Relaxed structures from a DFT study of Ge on Al's site at the antiphase boundary on (110) in AlAs (F-43m)

They can include metastable forms and reference structures, such as a clean host or a free molecule. Learned potentials proposed many of the starting structures, and made any amorphous part.

A guest at one site (Al107As108Ge, charge +1), relaxed in r2SCAN:
216
Lattice="0 11.3577 0 -12.0466 0 0 0 0 36.3408" pbc="T T T"
Al -10.039 3.058 0.903
Al -6.023 3.057 0.902
Al -2.008 3.058 0.903
As -8.031 4.475 0.889
As -4.016 4.475 0.889
As 0 4.475 0.89
Al -10.039 8.736 0.903
Al -6.023 8.737 0.902
Al -2.008 8.736 0.903
As -8.031 10.153 0.889
As -4.015 10.153 0.889
As 0 10.153 0.889
Al -8.032 0.22 2.884
Al -4.015 0.22 2.884
Al 0 0.22 2.884
As -10.039 1.635 2.923
As -6.023 1.635 2.922
As -2.008 1.635 2.923
Al -8.031 5.899 2.883
Al -4.016 5.899 2.883
Al 0 5.899 2.886
As -10.039 7.314 2.923
As -6.023 7.315 2.922
As -2.008 7.314 2.923
Al -10.039 3.079 4.922
Al -6.023 3.078 4.921
Al -2.008 3.079 4.922
As -8.031 4.482 4.877
As -4.016 4.482 4.877
As 0 4.482 4.882
Al -10.039 8.756 4.923
Al -6.023 8.757 4.922
Al -2.008 8.756 4.923
As -8.032 10.161 4.878
As -4.015 10.161 4.878
As 0 10.16 4.878
As -10.039 1.543 6.888
As -6.023 1.541 6.888
As -2.008 1.543 6.888
As -10.038 7.219 6.889
As -6.023 7.221 6.888
As -2.008 7.219 6.889
Al -8.032 0.083 6.976
Al -4.015 0.083 6.976
Al 0 0.084 6.975
Al -8.03 5.761 6.975
Al -4.017 5.761 6.975
Al 0 5.763 6.981
Al -8.028 4.171 8.955
Al -4.018 4.171 8.955
Al 0 4.172 8.964
Al 0 9.85 8.953
Al -8.031 9.85 8.955
Al -4.015 9.85 8.955
As -10.038 2.714 9.052
As -6.023 2.709 9.053
As -2.009 2.714 9.051
As -10.039 8.392 9.052
As -6.023 8.393 9.05
As -2.008 8.392 9.052
Al -10.038 1.172 10.998
Al -6.023 1.173 11.007
Al -2.008 1.172 10.998
Al -10.034 6.859 11.008
Al -6.023 6.867 11.01
Al -2.012 6.859 11.008
As -8.028 5.457 11.061
As -4.019 5.457 11.062
As 0 5.461 11.077
As -8.033 11.127 11.066
As -4.014 11.127 11.066
As 0 11.128 11.063
As -10.031 2.62 13.01
As -6.024 2.62 13.016
As -2.016 2.62 13.01
Al -8.025 4.042 13.043
Al -4.022 4.042 13.043
Al 0 4.008 13.034
As -10.044 8.292 13.028
As -6.023 8.31 13.025
As -2.003 8.292 13.028
Al 0 9.714 13.049
Al -8.036 9.722 13.059
Al -4.011 9.722 13.059
Al -10.052 1.198 15.009
Al -6.024 1.211 15.032
Al -1.995 1.198 15.009
As -8.022 5.463 15.05
As -4.025 5.463 15.049
Al -6.023 6.898 15.038
As 0 5.46 15.051
Al -10.01 6.892 15.053
Al -2.036 6.892 15.052
As 0 11.135 15.056
As -8.035 11.154 15.065
As -4.012 11.154 15.065
As -10.036 2.623 17.06
As -6.023 2.617 17.06
As -2.012 2.622 17.06
Ge -0.001 4.048 17.059
Al -8.011 4.078 17.06
Al -4.036 4.078 17.06
As -10.037 8.308 17.06
As -6.024 8.308 17.06
As -2.01 8.307 17.06
Al -8.028 9.732 17.06
Al -4.019 9.732 17.06
Al 0 9.724 17.059
Al -10.052 1.198 19.111
Al -6.024 1.212 19.088
Al -1.995 1.197 19.111
As -8.022 5.463 19.07
As -4.025 5.463 19.07
As 0 5.459 19.068
Al -10.011 6.892 19.067
Al -6.024 6.898 19.081
Al -2.036 6.891 19.067
As 0 11.134 19.063
As -8.035 11.154 19.054
As -4.012 11.154 19.054
As -10.032 2.62 21.109
As -6.024 2.62 21.104
As -2.016 2.62 21.11
Al -8.025 4.042 21.077
Al -4.022 4.042 21.077
Al 0 4.008 21.085
As -10.044 8.292 21.092
As -6.023 8.31 21.095
As -2.003 8.292 21.091
Al -8.036 9.722 21.06
Al -4.011 9.722 21.06
Al 0 9.714 21.071
As 0 5.461 23.042
Al -10.038 1.172 23.121
Al -6.024 1.173 23.113
Al -2.009 1.172 23.122
As -8.028 5.457 23.058
As -4.019 5.457 23.058
Al -10.034 6.859 23.111
Al -6.023 6.867 23.11
Al -2.012 6.859 23.111
As -8.033 11.127 23.053
As -4.014 11.127 23.053
As 0 11.128 23.056
As -10.038 2.713 25.068
As -6.024 2.709 25.067
As -2.009 2.713 25.068
As -10.039 8.392 25.067
As -6.023 8.393 25.069
As -2.008 8.392 25.067
Al -8.029 4.171 25.165
Al -4.018 4.171 25.165
Al 0 4.172 25.155
Al 0 9.85 25.166
Al -8.032 9.85 25.165
Al -4.015 9.85 25.165
Al -8.032 0.083 27.144
Al -4.015 0.083 27.144
Al 0 0.084 27.144
Al -8.03 5.761 27.144
Al -4.017 5.761 27.144
Al 0 5.763 27.138
As -10.039 1.543 27.232
As -6.023 1.541 27.232
As -2.008 1.543 27.232
As -10.039 7.219 27.23
As -6.024 7.221 27.232
As -2.009 7.219 27.23
Al -10.039 3.079 29.198
Al -6.023 3.078 29.198
Al -2.008 3.079 29.198
As -8.031 4.482 29.242
As -4.016 4.482 29.242
As 0 4.482 29.237
Al -10.039 8.756 29.197
Al -6.023 8.757 29.198
Al -2.008 8.756 29.197
As -8.032 10.161 29.241
As -4.015 10.161 29.241
As 0 10.16 29.241
Al -8.032 0.22 31.236
Al -4.015 0.22 31.236
Al 0 0.22 31.236
As -10.039 1.635 31.197
As -6.023 1.635 31.197
As -2.008 1.635 31.197
Al -8.031 5.899 31.236
Al -4.016 5.899 31.236
Al 0 5.899 31.233
As -10.039 7.314 31.197
As -6.023 7.315 31.197
As -2.008 7.314 31.197
Al -10.039 3.058 33.217
Al -6.023 3.057 33.217
Al -2.008 3.058 33.217
As -8.031 4.475 33.231
As -4.016 4.475 33.231
As 0 4.475 33.229
Al -10.039 8.736 33.217
Al -6.023 8.737 33.217
Al -2.008 8.736 33.217
As -8.032 10.153 33.231
As -4.015 10.153 33.231
As 0 10.153 33.231
Al -8.031 0.218 35.23
Al -4.015 0.218 35.23
Al 0 0.218 35.23
As -10.039 1.637 35.23
As -6.023 1.637 35.23
As -2.008 1.637 35.23
Al -8.031 5.897 35.23
Al -4.016 5.897 35.23
Al 0 5.896 35.23
As -10.039 7.316 35.23
As -6.023 7.316 35.23
As -2.008 7.316 35.23
